Relaxed structures from a DFT study of Nb on B's site in free-standing monolayer h-BN

They can include metastable forms and reference structures, such as a clean host or a free molecule. Learned potentials proposed many of the starting structures, and made any amorphous part.

A slab (B80N81Nb, charge +2), relaxed in r2SCAN+rVV10:
162
Lattice="22.4948 0 0 -11.2474 19.4811 0 0 0 16" pbc="T T F"
B 11.248 2.168 7.045
N 11.248 3.609 7.035
B 10 4.332 7.038
B 12.495 4.332 7.037
N 9.998 5.772 7.025
N 12.497 5.772 7.024
B 8.752 6.494 7.033
B 11.248 6.494 7.019
B 13.743 6.494 7.031
N 6.251 7.936 7.043
N 8.749 7.936 7.027
N 11.248 7.936 7.022
N 13.746 7.936 7.025
N 16.244 7.936 7.04
B 5.004 8.659 7.043
B 7.502 8.656 7.034
B 9.999 8.655 7.032
B 12.496 8.655 7.03
B 14.993 8.656 7.031
B 17.491 8.659 7.04
N -5 10.1 7.028
N -2.5 10.1 7.025
N 0 10.099 7.026
N 2.501 10.1 7.026
N 5.001 10.1 7.031
N 7.5 10.1 7.045
N 14.995 10.1 7.043
B -3.751 10.822 7.024
B -1.25 10.823 7.017
B 1.251 10.823 7.018
B 3.751 10.822 7.026
B 6.25 10.818 7.047
B 16.245 10.818 7.044
N -3.75 12.265 7.032
N -1.25 12.265 7.009
N 1.25 12.265 7.01
N 3.751 12.265 7.033
B -2.499 12.986 7.024
B 0 12.987 7.009
B 2.499 12.986 7.025
N -2.501 14.431 7.041
N 0 14.431 7.017
N 2.501 14.431 7.041
B -1.248 15.152 7.031
B 1.249 15.152 7.031
N -1.25 16.596 7.044
N 1.25 16.596 7.044
B 0 17.318 7.041
N 0 18.761 7.047
B 7.513 0.004 7.144
B 10.002 0.003 7.061
B 12.493 0.003 7.06
B 14.982 0.004 7.142
N 7.5 1.446 7.141
N 9.998 1.445 7.058
N 12.497 1.445 7.057
N 14.995 1.446 7.139
B 8.754 2.169 7.084
B 13.741 2.169 7.082
N 8.749 3.609 7.068
N 13.746 3.609 7.066
B 7.507 4.334 7.094
B 14.988 4.334 7.091
N 5.002 5.772 7.129
N 7.5 5.772 7.063
N 14.995 5.772 7.059
N 17.493 5.772 7.126
B 3.76 6.503 7.127
B 6.256 6.496 7.073
B 16.239 6.496 7.07
B 18.735 6.503 7.125
N -3.752 7.937 7.066
N -1.251 7.935 7.092
N 1.251 7.935 7.093
N 3.752 7.937 7.069
B -2.503 8.662 7.057
B 0 8.662 7.068
B 2.504 8.662 7.059
N 9.999 10.1 7.061
N 12.496 10.1 7.06
B 8.749 10.815 7.075
B 11.248 10.813 7.089
B 13.746 10.815 7.073
N -6.249 12.263 7.075
N 6.25 12.263 7.077
N 8.75 12.263 7.133
N 13.745 12.263 7.132
B -4.997 12.982 7.069
B 4.998 12.982 7.07
B 7.495 12.973 7.136
B 15 12.973 7.135
N -5 14.43 7.11
N 5 14.43 7.11
B -3.745 15.149 7.086
B 3.745 15.149 7.086
N -3.749 16.596 7.114
N 3.749 16.596 7.114
B -2.494 17.318 7.079
B 2.494 17.318 7.078
N -2.497 18.761 7.088
N 2.497 18.761 7.087
B 6.264 2.173 7.206
B 16.231 2.173 7.203
N 6.252 3.609 7.167
N 16.243 3.609 7.164
B 5.014 4.338 7.199
B 17.481 4.338 7.196
N -2.505 5.778 7.199
N 0 5.776 7.246
N 2.505 5.778 7.201
B -1.256 6.506 7.176
B 1.256 6.506 7.177
N 11.248 12.262 7.164
B 9.998 12.97 7.201
B 12.497 12.97 7.201
N -7.495 14.422 7.212
N 7.496 14.422 7.213
B -6.24 15.14 7.193
B 6.241 15.14 7.193
B -4.984 17.315 7.196
B 4.985 17.315 7.196
N -4.99 18.761 7.218
N 4.99 18.761 7.217
B 5.036 0.006 7.334
B 17.459 0.006 7.333
N 5.004 1.446 7.328
N 17.491 1.446 7.326
N 3.754 3.61 7.322
N 18.741 3.61 7.319
B 2.524 4.358 7.323
B 19.971 4.358 7.321
N 9.998 14.424 7.326
N 12.497 14.424 7.326
B 8.735 15.116 7.332
B 13.76 15.116 7.332
N -6.244 16.592 7.263
N 6.245 16.592 7.263
B 3.777 2.181 7.425
B 18.718 2.181 7.423
B 0 4.363 7.401
B 11.248 15.119 7.427
B -7.469 17.299 7.414
B 7.469 17.299 7.414
N -1.263 3.635 7.471
N 1.263 3.635 7.472
N -8.73 16.569 7.481
N 8.731 16.569 7.481
N -7.467 18.757 7.482
N 7.468 18.757 7.481
B 2.597 0.006 7.716
B 19.898 0.006 7.715
N 2.508 1.448 7.669
N 19.987 1.448 7.668
B 1.304 2.247 7.712
B 21.191 2.247 7.711
N 11.248 16.585 7.672
B 9.954 17.228 7.717
B 12.541 17.228 7.717
N 0 1.616 8.067
N -9.849 18.674 8.07
N 9.849 18.674 8.07
Nb 0 0.002 8.991

A slab (B80N81Nb, net moment 2 μB), relaxed in r2SCAN+rVV10:
162
Lattice="22.4948 0 0 -11.2474 19.4811 0 0 0 16" pbc="T T F"
B -5 8.658 6.946
B -2.5 8.661 6.933
B 0 8.661 6.93
B 2.501 8.661 6.933
B 5 8.658 6.946
N -4.999 10.101 6.923
N -2.5 10.103 6.901
N 0 10.104 6.894
N 2.5 10.103 6.901
N 4.999 10.101 6.924
B -6.249 10.821 6.943
B -3.75 10.824 6.908
B -1.25 10.825 6.891
B 1.25 10.825 6.892
B 3.75 10.824 6.909
B 6.249 10.821 6.943
N -3.75 12.267 6.91
N -1.25 12.268 6.888
N 1.25 12.268 6.889
N 3.75 12.267 6.91
B -5 12.988 6.944
B -2.5 12.99 6.905
B 0 12.99 6.893
B 2.5 12.99 6.905
B 5 12.988 6.945
N -2.5 14.433 6.924
N 0 14.433 6.909
N 2.501 14.433 6.925
B -1.25 15.154 6.927
B 1.25 15.154 6.927
B 9.997 0.001 7.01
B 12.498 0.001 7.01
N 9.996 1.443 7.025
N 12.499 1.443 7.025
B 11.248 2.164 7.022
N 8.746 3.606 7.045
N 11.248 3.606 7.02
N 13.749 3.606 7.046
B 9.997 4.327 7.021
B 12.498 4.327 7.021
N 7.497 5.77 7.023
N 9.997 5.77 7.004
N 12.498 5.77 7.004
N 14.998 5.77 7.023
B -3.751 6.498 7.024
B -1.251 6.5 7.038
B 1.251 6.5 7.038
B 3.751 6.498 7.024
B 6.247 6.491 7.011
B 8.747 6.491 6.999
B 11.248 6.491 6.995
B 13.748 6.491 6.999
B 16.248 6.491 7.012
N -3.75 7.939 6.957
N -1.25 7.941 6.952
N 1.25 7.941 6.952
N 3.75 7.939 6.956
N 6.248 7.934 6.967
N 8.748 7.934 6.978
N 11.248 7.934 6.984
N 13.747 7.934 6.978
N 16.247 7.934 6.967
B 7.498 8.656 6.965
B 9.998 8.655 6.981
B 12.497 8.655 6.981
B 14.997 8.656 6.965
N 7.499 10.099 6.958
N 9.998 10.098 6.991
N 12.497 10.098 6.991
N 14.996 10.099 6.958
B 8.749 10.821 6.988
B 11.248 10.819 7.015
B 13.746 10.821 6.988
N -6.248 12.264 6.956
N 6.249 12.264 6.957
N 8.749 12.264 7.026
N 13.746 12.263 7.026
B -7.497 12.982 7.014
B 7.497 12.982 7.015
N -5 14.431 6.976
N 5 14.431 6.977
B -3.75 15.154 6.965
B 3.751 15.154 6.966
N -3.751 16.597 7.001
N -1.25 16.597 6.953
N 1.251 16.597 6.954
N 3.751 16.597 7.003
B -2.501 17.318 6.989
B 0 17.318 6.964
B 2.501 17.318 6.99
N -2.501 18.761 7.019
N 0 18.761 6.989
N 2.501 18.761 7.02
B 7.497 0.001 7.077
B 14.998 0.001 7.079
N 7.492 1.444 7.095
N 15.003 1.444 7.096
B 8.744 2.164 7.053
B 13.751 2.164 7.054
N 6.245 3.607 7.128
N 16.25 3.607 7.129
B 4.995 4.327 7.144
B 7.496 4.327 7.062
B 15 4.327 7.063
B 17.5 4.327 7.144
N -2.502 5.781 7.074
N 0 5.784 7.1
N 2.503 5.781 7.074
N 4.997 5.77 7.053
N 17.498 5.77 7.054
N 11.248 12.262 7.073
B 9.999 12.984 7.101
B 12.496 12.984 7.101
N -7.495 14.422 7.071
N 7.495 14.422 7.072
B -6.248 15.15 7.053
B 6.249 15.15 7.054
N -6.248 16.593 7.123
N 6.248 16.594 7.124
B -4.999 17.317 7.081
B 5 17.317 7.082
N -4.999 18.761 7.124
N 5 18.761 7.125
B 6.241 2.164 7.163
B 16.254 2.164 7.164
B -2.506 4.347 7.224
B 2.506 4.347 7.224
N 9.999 14.423 7.219
N 12.496 14.423 7.218
B 8.741 15.134 7.203
B 13.754 15.134 7.203
B 5.003 0 7.253
B 17.492 0 7.254
N 4.991 1.445 7.276
N 17.504 1.445 7.277
N 3.747 3.608 7.261
N 18.749 3.609 7.262
B 0 4.354 7.286
B 11.248 15.143 7.345
N -8.731 16.564 7.343
N 8.732 16.565 7.343
B -7.491 17.309 7.284
B 7.492 17.309 7.284
B 3.738 2.165 7.393
B 18.757 2.165 7.394
N -1.26 3.646 7.37
N 1.26 3.646 7.37
N -7.484 18.757 7.372
N 7.484 18.757 7.373
N 11.248 16.573 7.613
N 2.493 1.453 7.655
N 20.003 1.453 7.655
B -1.258 2.25 7.734
B 1.259 2.25 7.734
B -9.953 17.258 7.662
B 9.953 17.258 7.662
B -8.711 19.464 7.674
B 8.712 19.464 7.673
N -9.847 18.644 8.01
N 9.848 18.645 8.008
N 0 1.704 8.167
Nb 11.247 19.462 9.112

A slab (B80N81Nb, charge +1, net moment 1 μB), relaxed in r2SCAN+rVV10:
162
Lattice="22.4948 0 0 -11.2474 19.4811 0 0 0 16" pbc="T T F"
B 10 0.002 7.033
B 12.495 0.002 7.034
N 9.998 1.445 7.04
N 12.497 1.445 7.042
B 11.248 2.167 7.035
N 11.248 3.608 7.034
B 9.999 4.331 7.041
B 12.496 4.331 7.042
N 9.998 5.772 7.033
N 12.497 5.772 7.034
B 8.75 6.494 7.039
B 11.248 6.494 7.029
B 13.745 6.494 7.04
N 3.752 7.938 7.05
N 6.25 7.935 7.037
N 8.749 7.936 7.032
N 11.248 7.936 7.033
N 13.746 7.936 7.033
N 16.245 7.935 7.038
B -2.502 8.66 7.035
B 0 8.66 7.04
B 2.502 8.66 7.034
B 5.002 8.659 7.029
B 7.5 8.657 7.031
B 9.999 8.656 7.039
B 12.496 8.656 7.039
B 14.995 8.657 7.032
B 17.493 8.659 7.029
N -5 10.1 7.011
N -2.5 10.1 6.998
N 0 10.1 6.996
N 2.5 10.101 6.998
N 5 10.1 7.011
N 7.5 10.101 7.037
N 14.995 10.101 7.037
B -3.75 10.822 6.999
B -1.25 10.823 6.986
B 1.25 10.823 6.987
B 3.75 10.822 6.999
B 6.25 10.819 7.03
B 16.245 10.819 7.029
N -3.75 12.265 6.998
N -1.25 12.265 6.974
N 1.25 12.265 6.975
N 3.75 12.265 6.999
B -4.998 12.984 7.035
B -2.499 12.987 6.987
B 0 12.987 6.972
B 2.5 12.987 6.988
B 4.998 12.984 7.037
N -2.5 14.431 6.998
N 0 14.431 6.976
N 2.5 14.431 6.999
B -3.747 15.151 7.042
B -1.249 15.152 6.989
B 1.249 15.152 6.99
B 3.747 15.151 7.044
N -1.25 16.596 7.001
N 1.25 16.596 7.002
B -2.496 17.317 7.038
B 0 17.318 7.003
B 2.496 17.317 7.04
N 0 18.761 7.015
B 7.508 0.003 7.117
B 14.987 0.003 7.12
N 7.498 1.445 7.126
N 14.997 1.445 7.129
B 8.751 2.167 7.074
B 13.744 2.167 7.076
N 8.748 3.608 7.067
N 13.747 3.608 7.069
B 7.503 4.331 7.096
B 14.992 4.331 7.098
N 5.001 5.771 7.124
N 7.499 5.772 7.065
N 14.996 5.772 7.067
N 17.494 5.771 7.126
B 3.757 6.501 7.115
B 6.252 6.494 7.071
B 16.243 6.494 7.073
B 18.738 6.501 7.116
N -3.751 7.938 7.05
N -1.25 7.937 7.066
N 1.251 7.937 7.066
N 9.999 10.1 7.065
N 12.497 10.1 7.065
B 8.749 10.819 7.072
B 11.248 10.818 7.096
B 13.746 10.819 7.072
N -6.249 12.263 7.051
N 6.249 12.263 7.052
N 8.75 12.265 7.125
N 13.745 12.265 7.125
B 7.496 12.977 7.117
B 14.999 12.977 7.116
N -4.999 14.429 7.068
N 4.999 14.429 7.07
N -3.748 16.596 7.069
N 3.749 16.596 7.071
N -2.497 18.761 7.054
N 2.497 18.761 7.056
B 6.256 2.17 7.205
B 16.239 2.17 7.207
N 6.251 3.609 7.17
N 16.244 3.609 7.172
B 5.007 4.333 7.204
B 17.488 4.333 7.206
N -2.505 5.78 7.184
N 0 5.778 7.226
N 2.505 5.779 7.183
B -1.254 6.502 7.156
B 1.254 6.502 7.156
N 11.248 12.264 7.17
B 9.999 12.979 7.205
B 12.496 12.978 7.205
N -7.494 14.422 7.184
N 7.495 14.422 7.185
B -6.243 15.144 7.157
B 6.243 15.144 7.158
N -6.243 16.592 7.227
N 6.243 16.592 7.228
B -4.989 17.315 7.158
B 4.989 17.315 7.16
N -4.989 18.761 7.185
N 4.989 18.761 7.188
B 5.03 0.004 7.323
B 17.465 0.004 7.325
N 5.002 1.446 7.335
N 17.493 1.446 7.336
N 3.754 3.609 7.334
N 18.741 3.609 7.335
B 2.518 4.353 7.322
B 19.977 4.354 7.323
N 9.999 14.426 7.334
N 12.496 14.426 7.334
B 8.736 15.123 7.323
B 13.759 15.123 7.323
B 0 4.358 7.4
B -7.473 17.302 7.401
B 7.473 17.302 7.401
B 3.765 2.173 7.457
B 18.73 2.174 7.457
N -1.265 3.642 7.477
N 1.265 3.642 7.477
B 11.248 15.134 7.456
N -8.725 16.564 7.477
N 8.726 16.564 7.476
N -7.46 18.756 7.477
N 7.461 18.756 7.477
N 2.509 1.449 7.725
N 19.986 1.449 7.724
N 11.248 16.584 7.724
B -1.291 2.252 7.776
B 1.292 2.252 7.776
B -9.943 17.236 7.776
B 9.943 17.236 7.774
B -8.651 19.473 7.777
B 8.652 19.474 7.774
N 0 1.67 8.154
N -9.8 18.646 8.155
N 9.802 18.646 8.15
Nb -0.001 -0.001 9.028

A slab (B80N81Nb, charge +1, net moment 3 μB), relaxed in r2SCAN+rVV10:
162
Lattice="22.4948 0 0 -11.2474 19.4811 0 0 0 16" pbc="T T F"
N -3.75 7.938 6.943
N -1.25 7.94 6.938
N 1.25 7.94 6.937
N 3.75 7.938 6.943
B -4.999 8.657 6.93
B -2.501 8.66 6.914
B 0 8.662 6.909
B 2.501 8.66 6.913
B 4.999 8.657 6.93
N -4.999 10.101 6.903
N -2.5 10.103 6.874
N 0 10.104 6.865
N 2.5 10.103 6.874
N 4.999 10.101 6.902
N 7.499 10.099 6.942
N 14.996 10.099 6.943
B -3.75 10.825 6.883
B -1.249 10.825 6.86
B 1.25 10.825 6.86
B 3.75 10.825 6.883
B 6.25 10.82 6.925
B 16.245 10.82 6.925
N -6.248 12.263 6.941
N -3.75 12.267 6.884
N -1.25 12.269 6.855
N 1.25 12.269 6.855
N 3.75 12.267 6.884
N 6.249 12.263 6.941
B -4.999 12.988 6.926
B -2.501 12.99 6.876
B 0 12.991 6.859
B 2.501 12.989 6.875
B 5 12.988 6.925
N -2.501 14.433 6.9
N 0 14.434 6.878
N 2.501 14.433 6.899
B -3.751 15.155 6.949
B -1.25 15.154 6.902
B 1.25 15.155 6.902
B 3.751 15.155 6.949
N -1.251 16.598 6.936
N 1.251 16.598 6.936
B 0 17.319 6.95
B 9.997 0 7.007
B 12.498 0 7.007
N 9.996 1.443 7.026
N 12.5 1.443 7.026
B 11.248 2.164 7.021
N 8.745 3.606 7.046
N 11.248 3.606 7.017
N 13.75 3.606 7.046
B 9.997 4.326 7.017
B 12.498 4.326 7.017
N 7.496 5.769 7.018
N 9.997 5.769 6.996
N 12.498 5.769 6.996
N 14.999 5.769 7.019
B -3.75 6.498 7.021
B -1.25 6.5 7.035
B 1.25 6.5 7.035
B 3.75 6.498 7.02
B 6.247 6.49 7.005
B 8.746 6.49 6.99
B 11.248 6.491 6.984
B 13.749 6.49 6.99
B 16.248 6.49 7.006
N 6.248 7.934 6.955
N 8.747 7.933 6.965
N 11.247 7.933 6.97
N 13.748 7.933 6.965
N 16.247 7.934 6.955
B 7.498 8.656 6.95
B 9.998 8.654 6.967
B 12.497 8.654 6.968
B 14.997 8.656 6.951
N 9.998 10.097 6.978
N 12.497 10.097 6.978
B 8.748 10.819 6.975
B 11.248 10.819 7.003
B 13.747 10.819 6.976
N 8.749 12.263 7.018
N 13.746 12.263 7.018
B -7.497 12.982 7.006
B 7.498 12.982 7.005
N -5.001 14.432 6.963
N 5.001 14.432 6.962
B -6.25 15.15 7.049
B 6.25 15.15 7.048
N -3.752 16.597 6.994
N 3.752 16.597 6.993
B -2.502 17.318 6.98
B 2.502 17.318 6.98
N -2.502 18.761 7.018
N 0 18.761 6.982
N 2.502 18.761 7.018
B 7.496 0.001 7.083
B 15 0.001 7.083
N 7.492 1.443 7.102
N 15.004 1.443 7.103
B 8.743 2.163 7.056
B 13.752 2.163 7.056
N 6.245 3.606 7.135
N 16.25 3.606 7.135
B 7.495 4.327 7.063
B 15 4.327 7.064
N -2.502 5.78 7.078
N 0 5.784 7.104
N 2.502 5.78 7.077
N 4.997 5.769 7.053
N 17.498 5.769 7.054
N 11.247 12.26 7.066
B 9.999 12.982 7.096
B 12.495 12.982 7.096
N -7.496 14.422 7.069
N 7.496 14.422 7.069
N -6.249 16.594 7.125
N 6.249 16.594 7.125
B -5 17.317 7.081
B 5 17.318 7.081
N -5.001 18.761 7.132
N 5.001 18.761 7.132
B 6.24 2.163 7.173
B 16.255 2.164 7.173
B -2.504 4.346 7.238
B 2.504 4.346 7.237
B 4.993 4.326 7.151
B 17.502 4.326 7.152
N 9.998 14.421 7.219
N 12.496 14.422 7.22
B 8.741 15.133 7.204
B 13.754 15.133 7.205
B 5 0 7.264
B 17.495 0 7.264
N 4.989 1.445 7.29
N 17.506 1.445 7.29
N 3.746 3.609 7.275
N 18.749 3.609 7.277
B 0 4.356 7.303
B 11.248 15.141 7.347
N -8.732 16.564 7.348
N 8.732 16.564 7.346
B -7.493 17.311 7.289
B 7.493 17.311 7.288
B 3.736 2.166 7.41
B 18.76 2.166 7.411
N -1.259 3.647 7.392
N 1.259 3.647 7.392
N -7.487 18.758 7.382
N 7.487 18.758 7.38
N 11.247 16.57 7.613
N 2.491 1.454 7.675
N 20.004 1.454 7.675
B -9.956 17.258 7.66
B 9.956 17.259 7.659
B -8.717 19.466 7.679
B 8.718 19.466 7.679
B -1.252 2.25 7.765
B 1.252 2.25 7.765
N -9.857 18.646 8.001
N 9.858 18.646 8
N 0 1.708 8.21
Nb 11.25 19.44 9.145

A slab (B80N81Nb, charge +2), relaxed in HSE06:
162
Lattice="22.4557 0 0 -11.2278 19.4472 0 0 0 16" pbc="T T F"
N 9.98 1.443 7.039
N 12.476 1.443 7.036
B 11.228 2.164 7.018
N 8.733 3.603 7.045
N 11.228 3.602 6.998
N 13.723 3.602 7.041
B 9.982 4.324 7.004
B 12.473 4.324 7.001
N 9.98 5.762 6.988
N 12.475 5.762 6.986
N 14.97 5.762 7.047
B 8.736 6.483 7.01
B 11.228 6.482 6.981
B 13.72 6.483 7.006
N 8.734 7.922 7.008
N 11.228 7.923 6.99
N 13.722 7.922 7.005
B 7.488 8.641 7.032
B 9.981 8.64 7.009
B 12.474 8.64 7.008
B 14.968 8.641 7.029
N 7.487 10.083 7.05
N 9.981 10.083 7.049
N 12.475 10.083 7.048
N 14.969 10.083 7.049
N 0 14.406 7.049
N 0 18.729 7.044
B 9.984 0.003 7.054
B 12.472 0.003 7.052
N 7.486 1.443 7.144
N 14.97 1.443 7.138
B 8.738 2.165 7.07
B 13.718 2.165 7.066
B 7.493 4.326 7.086
B 14.963 4.326 7.08
N 7.486 5.762 7.053
B 6.244 6.485 7.084
B 16.212 6.485 7.077
N -3.745 7.924 7.112
N 3.745 7.924 7.116
N 6.239 7.922 7.055
N 16.217 7.922 7.05
B -2.499 8.647 7.115
B 0 8.648 7.139
B 2.499 8.647 7.118
B 4.995 8.645 7.073
B 17.461 8.645 7.07
N -4.992 10.083 7.06
N -2.496 10.083 7.08
N 0 10.082 7.092
N 2.496 10.083 7.081
N 4.992 10.083 7.062
B -3.744 10.803 7.068
B -1.248 10.805 7.075
B 1.248 10.805 7.075
B 3.744 10.803 7.068
B 6.239 10.799 7.066
B 8.734 10.797 7.075
B 11.228 10.795 7.083
B 13.722 10.797 7.075
B 16.217 10.799 7.066
N -6.239 12.242 7.103
N -3.744 12.244 7.073
N -1.248 12.244 7.059
N 1.248 12.244 7.059
N 3.744 12.244 7.071
N 6.239 12.242 7.101
N 8.735 12.243 7.145
N 13.721 12.243 7.146
B -4.989 12.96 7.104
B -2.495 12.964 7.067
B 0 12.965 7.054
B 2.495 12.964 7.064
B 4.989 12.96 7.1
N -4.991 14.405 7.145
N -2.496 14.406 7.075
N 2.497 14.406 7.071
N 4.992 14.405 7.14
B -3.739 15.124 7.118
B -1.247 15.126 7.059
B 1.247 15.126 7.057
B 3.739 15.124 7.113
N -3.743 16.568 7.141
N -1.248 16.568 7.06
N 1.248 16.568 7.058
N 3.743 16.568 7.135
B -2.49 17.288 7.095
B 0 17.288 7.05
B 2.49 17.288 7.091
N -2.493 18.729 7.094
N 2.494 18.729 7.09
B 7.499 0.005 7.156
B 14.957 0.005 7.15
B 6.252 2.169 7.222
B 16.204 2.169 7.215
N 6.24 3.603 7.179
N 16.216 3.603 7.171
B 5.005 4.33 7.23
B 17.451 4.33 7.222
N 4.993 5.762 7.159
N 17.463 5.762 7.152
B -1.253 6.496 7.248
B 3.754 6.492 7.176
B 18.702 6.492 7.17
N -1.249 7.923 7.163
N 1.249 7.923 7.165
N 11.228 12.242 7.171
B 9.98 12.948 7.216
B 12.475 12.948 7.218
B 7.482 12.951 7.157
B 14.973 12.951 7.16
N -7.483 14.397 7.247
N 7.483 14.397 7.242
B -6.23 15.114 7.23
B 6.23 15.114 7.224
B -4.976 17.285 7.228
B 4.976 17.285 7.221
N -4.982 18.729 7.245
N 4.982 18.729 7.239
N -2.501 5.769 7.261
N 0 5.767 7.324
N 2.501 5.769 7.266
B 1.254 6.496 7.251
N -6.234 16.564 7.303
N 6.234 16.564 7.297
B 5.028 0.007 7.371
B 17.428 0.007 7.364
N 4.995 1.444 7.362
N 17.46 1.444 7.355
N 3.749 3.604 7.37
N 18.707 3.604 7.363
B 2.52 4.351 7.385
B 19.936 4.351 7.38
N 9.981 14.399 7.354
N 12.475 14.399 7.356
B 8.72 15.09 7.364
B 13.736 15.089 7.368
B 3.772 2.178 7.471
B 18.683 2.178 7.465
N -1.262 3.63 7.54
N 1.262 3.63 7.542
B 0 4.357 7.475
B 11.228 15.092 7.46
N -8.715 16.54 7.527
N 8.715 16.54 7.523
B -7.455 17.269 7.459
B 7.455 17.269 7.453
N -7.453 18.724 7.53
N 7.453 18.724 7.524
N 2.505 1.446 7.721
N 19.95 1.446 7.716
N 11.228 16.554 7.711
B 2.596 0.007 7.764
B 19.859 0.007 7.76
B 1.305 2.244 7.77
B 21.15 2.244 7.768
B 9.936 17.195 7.758
B 12.519 17.194 7.76
N -0.001 1.608 8.122
N -9.834 18.641 8.118
N 9.833 18.641 8.116
Nb 11.227 19.444 9.019

A slab (B80N81Nb, charge +1, net moment 1 μB), relaxed in HSE06:
162
Lattice="22.4557 0 0 -11.2278 19.4472 0 0 0 16" pbc="T T F"
B 9.983 0.002 7.031
B 12.473 0.002 7.031
N 9.98 1.442 7.038
N 12.476 1.442 7.038
B 11.228 2.163 7.03
N 11.228 3.602 7.027
B 9.981 4.323 7.033
B 12.474 4.323 7.033
N 9.981 5.762 7.023
N 12.475 5.762 7.023
B 8.735 6.482 7.032
B 11.228 6.482 7.018
B 13.721 6.482 7.032
N 6.239 7.922 7.035
N 8.734 7.922 7.025
N 11.228 7.923 7.022
N 13.722 7.922 7.024
N 16.217 7.922 7.035
B -2.497 8.645 7.035
B 0 8.645 7.042
B 2.497 8.645 7.035
B 4.993 8.644 7.028
B 7.487 8.642 7.027
B 9.981 8.641 7.031
B 12.475 8.641 7.031
B 14.969 8.642 7.027
B 17.462 8.644 7.028
N -4.991 10.083 7.008
N -2.496 10.083 6.994
N 0 10.083 6.991
N 2.496 10.083 6.994
N 4.991 10.083 7.008
N 7.487 10.083 7.035
N 14.969 10.083 7.034
B -3.744 10.803 6.995
B -1.248 10.804 6.98
B 1.248 10.804 6.98
B 3.744 10.803 6.995
B 6.239 10.801 7.028
B 16.217 10.801 7.027
N -3.744 12.244 6.994
N -1.248 12.244 6.965
N 1.248 12.244 6.965
N 3.744 12.244 6.995
B -4.99 12.962 7.035
B -2.495 12.964 6.981
B 0 12.965 6.962
B 2.495 12.964 6.981
B 4.99 12.962 7.036
N -2.496 14.406 6.993
N 0 14.406 6.966
N 2.496 14.406 6.993
B -3.741 15.125 7.043
B -1.247 15.126 6.982
B 1.247 15.126 6.982
B 3.741 15.124 7.044
N -1.248 16.567 6.997
N 1.248 16.567 6.997
B -2.492 17.288 7.038
B 0 17.288 6.998
B 2.492 17.288 7.038
N 0 18.728 7.011
B 7.495 0.003 7.125
B 14.961 0.003 7.125
N 7.485 1.443 7.133
N 14.971 1.443 7.133
B 8.735 2.164 7.074
B 13.721 2.164 7.074
N 8.733 3.602 7.064
N 13.723 3.602 7.064
B 7.489 4.324 7.097
B 14.967 4.324 7.096
N 4.992 5.761 7.13
N 7.486 5.762 7.063
N 14.97 5.762 7.062
N 17.464 5.761 7.13
B 3.75 6.489 7.121
B 6.241 6.483 7.072
B 16.215 6.483 7.071
B 18.706 6.489 7.122
N -3.745 7.924 7.052
N -1.248 7.923 7.071
N 1.248 7.923 7.071
N 3.745 7.924 7.052
N 9.981 10.083 7.061
N 12.475 10.083 7.06
B 8.734 10.801 7.07
B 11.228 10.799 7.094
B 13.722 10.801 7.07
N -6.238 12.242 7.052
N 6.238 12.242 7.053
N 8.735 12.244 7.129
N 13.721 12.244 7.128
B 7.483 12.955 7.122
B 14.973 12.955 7.12
N -4.991 14.405 7.072
N 4.991 14.405 7.073
N -3.742 16.567 7.073
N 3.742 16.567 7.074
N -2.493 18.729 7.056
N 2.493 18.729 7.056
B 6.245 2.166 7.215
B 16.211 2.166 7.216
N 6.24 3.602 7.177
N 16.216 3.602 7.177
B 4.998 4.325 7.214
B 17.458 4.325 7.215
N -2.501 5.77 7.196
N 0 5.769 7.24
N 2.501 5.77 7.195
B -1.251 6.491 7.166
B 1.251 6.491 7.166
N 11.228 12.242 7.174
B 9.981 12.956 7.212
B 12.474 12.956 7.211
N -7.482 14.397 7.195
N 7.481 14.396 7.196
B -6.232 15.118 7.167
B 6.232 15.118 7.168
N -6.232 16.563 7.241
N 6.232 16.563 7.243
B -4.981 17.285 7.168
B 4.981 17.285 7.169
N -4.981 18.728 7.198
N 4.981 18.728 7.199
B 5.021 0.004 7.34
B 17.435 0.004 7.342
B 2.514 4.346 7.338
B 19.942 4.346 7.34
N 9.981 14.4 7.349
N 12.474 14.4 7.348
B 8.721 15.097 7.339
B 13.735 15.097 7.337
N 4.994 1.444 7.352
N 17.462 1.444 7.353
N 3.747 3.603 7.35
N 18.709 3.603 7.352
B 0 4.351 7.418
B -7.46 17.272 7.419
B 7.46 17.272 7.421
B 3.758 2.17 7.475
B 18.698 2.17 7.478
N -1.263 3.637 7.498
N 1.263 3.637 7.496
B 11.228 15.107 7.474
N -8.71 16.535 7.496
N 8.71 16.534 7.499
N -7.447 18.723 7.497
N 7.447 18.723 7.5
N 2.506 1.447 7.745
N 19.95 1.447 7.749
N 11.228 16.553 7.746
B -1.29 2.25 7.799
B 1.29 2.25 7.797
B -9.925 17.206 7.796
B 9.925 17.205 7.8
B -8.635 19.44 7.796
B 8.635 19.439 7.801
N 0 1.669 8.179
N -9.784 18.613 8.174
N 9.783 18.612 8.182
Nb 0.002 0 9.038
